Relaxed structures: Fm-3m BaTe(100) on F-43m CdTe(110)

6 cells of BaTe(100) on 5 of CdTe(110), with [01-3] along [1-11]; the film is strained by +3.9% and −2.0% in the plane and +0.0% along its normal. The learned potential PET-MAD placed the film on the substrate, for up to three pairs of terminations. DFT then relaxed up to 6 Å on each side of the interface, with the rest of the substrate held and the rest of the film rigid, and the same atoms of each slab alone.

The interface (36 Ba, 50 Cd and 86 Te atoms), relaxed in r2SCAN+rVV10:
172
Lattice="-9.2304 6.5269 0 -4.6152 -13.0538 0 0 0 56" pbc="T T F"
Te -9.233 -8.013 7.264
Te -4.618 -8.013 7.264
Te -9.233 -1.486 7.264
Te -4.618 -1.486 7.264
Te -9.233 5.041 7.264
Cd -6.927 -9.321 8.07
Cd -11.542 -2.794 8.07
Cd -6.927 -2.794 8.07
Cd -2.311 -2.794 8.07
Cd -6.927 3.733 8.07
Cd -9.232 -6.595 9.684
Cd -4.616 -6.595 9.684
Cd -9.232 -0.068 9.684
Cd -4.616 -0.068 9.684
Cd -9.232 6.459 9.684
Te -11.541 -4.948 9.812
Te -6.926 -4.948 9.812
Te -2.31 -4.948 9.812
Te -6.926 1.578 9.812
Te -2.31 1.578 9.812
Cd -6.923 -9.79 12.074
Te -9.23 -8.159 12.074
Te -4.615 -8.159 12.074
Cd -11.538 -3.264 12.074
Cd -6.923 -3.264 12.074
Cd -2.308 -3.264 12.074
Te -9.23 -1.632 12.074
Te -4.615 -1.632 12.074
Cd -6.923 3.263 12.074
Te -9.23 4.895 12.074
Cd -9.23 -6.527 14.382
Cd -4.615 -6.527 14.382
Te -11.538 -4.895 14.382
Te -6.923 -4.895 14.382
Te -2.308 -4.895 14.382
Cd -9.23 0 14.382
Cd -4.615 0 14.382
Cd 0 0 14.382
Te -6.923 1.632 14.382
Te -2.308 1.632 14.382
Cd -6.923 -9.79 16.689
Te -9.23 -8.159 16.689
Te -4.615 -8.159 16.689
Cd -11.538 -3.264 16.689
Cd -6.923 -3.264 16.689
Cd -2.308 -3.264 16.689
Te -9.23 -1.632 16.689
Te -4.615 -1.632 16.689
Cd -6.923 3.263 16.689
Te -9.23 4.895 16.689
Cd -9.23 -6.527 18.997
Cd -4.615 -6.527 18.997
Te -11.538 -4.895 18.997
Te -6.923 -4.895 18.997
Te -2.308 -4.895 18.997
Cd -9.23 0 18.997
Cd -4.615 0 18.997
Cd 0 0 18.997
Te -6.923 1.632 18.997
Te -2.308 1.632 18.997
Cd -6.923 -9.79 21.305
Te -9.23 -8.159 21.305
Te -4.615 -8.159 21.305
Cd -11.538 -3.264 21.305
Cd -6.923 -3.264 21.305
Cd -2.308 -3.264 21.305
Te -9.23 -1.632 21.305
Te -4.615 -1.632 21.305
Cd -6.923 3.263 21.305
Te -9.23 4.895 21.305
Cd -9.23 -6.527 23.612
Cd -4.615 -6.527 23.612
Te -11.538 -4.895 23.612
Te -6.923 -4.895 23.612
Te -2.308 -4.895 23.612
Cd -9.23 0 23.612
Cd -4.615 0 23.612
Cd 0 0 23.612
Te -6.923 1.632 23.612
Te -2.308 1.632 23.612
Cd -6.893 -9.709 25.801
Te -9.351 -8.341 25.788
Cd -11.369 -3.148 25.784
Te -4.548 -8.217 25.857
Cd -6.896 -3.198 25.909
Cd -2.354 -3.193 25.877
Te -9.165 -1.472 26.03
Te -4.63 -1.538 25.965
Cd -7.158 3.108 26.006
Te -9.243 5.001 26.146
Cd -9.11 -6.065 27.24
Te -6.881 -11.275 28.072
Cd -4.773 -6.77 28.218
Te -6.848 -4.875 28.173
Te -2.66 -4.762 28.168
Te -11.229 -4.585 28.187
Cd -13.63 -6.02 28.303
Cd -9.515 0.354 28.297
Te -6.967 1.527 28.33
Cd -4.405 -0.029 28.366
Te -5.501 -7.814 30.905
Te -3.538 -1.199 30.929
Ba -9.017 3.767 31.001
Ba -4.652 -4.458 31.144
Ba -9.143 -6.614 31.154
Ba -11.426 -2.631 31.233
Te -12.913 -5.975 31.273
Ba -6.924 -11.005 31.396
Ba -6.852 -0.157 31.411
Te -10.224 0.544 31.355
Te -8.053 -3.364 31.498
Te -5.559 3.213 31.481
Te -9.223 4.035 34.63
Ba -5.676 -7.822 34.697
Te -9.126 -6.733 34.694
Ba -12.649 -5.771 34.739
Te -4.511 -4.576 34.679
Te -11.544 -2.491 34.73
Ba -3.379 -1.314 34.697
Te -6.823 -11.101 34.813
Ba -8.005 -3.483 34.816
Te -6.8 -0.216 34.825
Ba -10.322 0.777 34.764
Ba -5.708 3.071 34.806
Ba -6.852 -11.127 38.246
Te -5.699 -7.864 38.246
Ba -9.16 -6.776 38.246
Te -12.621 -5.688 38.246
Ba -4.545 -4.6 38.246
Te -8.006 -3.513 38.246
Ba -11.467 -2.425 38.246
Te -3.391 -1.337 38.246
Ba -6.852 -0.249 38.246
Te -10.314 0.839 38.246
Te -5.698 3.014 38.246
Ba -9.16 4.102 38.246
Te -6.852 -11.127 41.756
Ba -5.699 -7.864 41.756
Te -9.16 -6.776 41.756
Ba -12.621 -5.688 41.756
Te -4.545 -4.6 41.756
Ba -8.006 -3.513 41.756
Te -11.467 -2.425 41.756
Ba -3.391 -1.337 41.756
Te -6.852 -0.249 41.756
Ba -10.314 0.839 41.756
Ba -5.698 3.014 41.756
Te -9.16 4.102 41.756
Te -5.697 -7.862 45.247
Te -12.62 -5.686 45.247
Te -8.005 -3.511 45.247
Te -3.39 -1.335 45.247
Te -10.312 0.841 45.247
Te -5.697 3.016 45.247
Ba -6.845 -11.128 45.272
Ba -9.153 -6.777 45.272
Ba -4.538 -4.601 45.272
Ba -11.461 -2.426 45.272
Ba -6.845 -0.25 45.272
Ba -9.153 4.101 45.272
Te -6.842 -11.131 48.747
Ba -5.69 -7.869 48.661
Te -9.15 -6.78 48.747
Ba -12.613 -5.693 48.661
Te -4.535 -4.604 48.747
Ba -7.998 -3.518 48.661
Te -11.458 -2.428 48.747
Ba -3.383 -1.342 48.661
Te -6.842 -0.253 48.747
Ba -10.305 0.834 48.661
Ba -5.69 3.009 48.661
Te -9.15 4.099 48.747

The strained slab of Fm-3m BaTe(100) alone (36 Ba and 36 Te atoms), relaxed in r2SCAN+rVV10:
72
Lattice="-9.2304 6.5269 0 -4.6152 -13.0538 0 0 0 30.72" pbc="T T F"
Te -5.694 -7.865 6.615
Te -12.617 -5.689 6.615
Te -8.002 -3.514 6.615
Te -3.387 -1.338 6.615
Te -10.31 0.837 6.615
Te -5.694 3.013 6.615
Ba -6.849 -11.13 6.701
Ba -9.157 -6.779 6.701
Ba -4.542 -4.603 6.701
Ba -11.464 -2.428 6.701
Ba -6.849 -0.252 6.701
Ba -9.157 4.099 6.701
Te -6.853 -11.127 10.114
Ba -5.699 -7.864 10.089
Te -9.16 -6.776 10.114
Ba -12.622 -5.689 10.089
Te -4.545 -4.6 10.114
Ba -8.007 -3.513 10.089
Te -11.468 -2.425 10.114
Ba -3.391 -1.338 10.089
Te -6.853 -0.249 10.114
Ba -10.314 0.838 10.089
Ba -5.699 3.014 10.089
Te -9.16 4.102 10.114
Ba -6.855 -11.126 13.604
Te -5.701 -7.862 13.604
Ba -9.162 -6.775 13.604
Te -12.624 -5.687 13.604
Ba -4.547 -4.599 13.604
Te -8.008 -3.511 13.604
Ba -11.47 -2.423 13.604
Te -3.393 -1.335 13.604
Ba -6.855 -0.248 13.604
Te -10.316 0.84 13.604
Te -5.701 3.016 13.604
Ba -9.162 4.104 13.604
Te -6.855 -11.126 17.115
Ba -5.701 -7.862 17.115
Te -9.162 -6.775 17.115
Ba -12.624 -5.687 17.115
Te -4.547 -4.599 17.115
Ba -8.008 -3.511 17.115
Te -11.47 -2.423 17.115
Ba -3.393 -1.335 17.115
Te -6.855 -0.248 17.115
Ba -10.316 0.84 17.115
Ba -5.701 3.016 17.115
Te -9.162 4.104 17.115
Ba -6.848 -11.127 20.63
Te -5.7 -7.861 20.605
Ba -9.155 -6.775 20.63
Te -12.622 -5.685 20.605
Ba -4.54 -4.6 20.63
Te -8.007 -3.509 20.605
Ba -11.463 -2.424 20.63
Te -3.392 -1.334 20.605
Ba -6.848 -0.248 20.63
Te -10.315 0.842 20.605
Te -5.7 3.018 20.605
Ba -9.155 4.103 20.63
Ba -5.693 -7.867 24.019
Ba -12.615 -5.692 24.019
Ba -8 -3.516 24.019
Ba -3.385 -1.34 24.019
Ba -10.308 0.835 24.019
Ba -5.693 3.011 24.019
Te -6.845 -11.129 24.105
Te -9.152 -6.778 24.105
Te -4.537 -4.602 24.105
Te -11.46 -2.427 24.105
Te -6.845 -0.251 24.105
Te -9.152 4.1 24.105
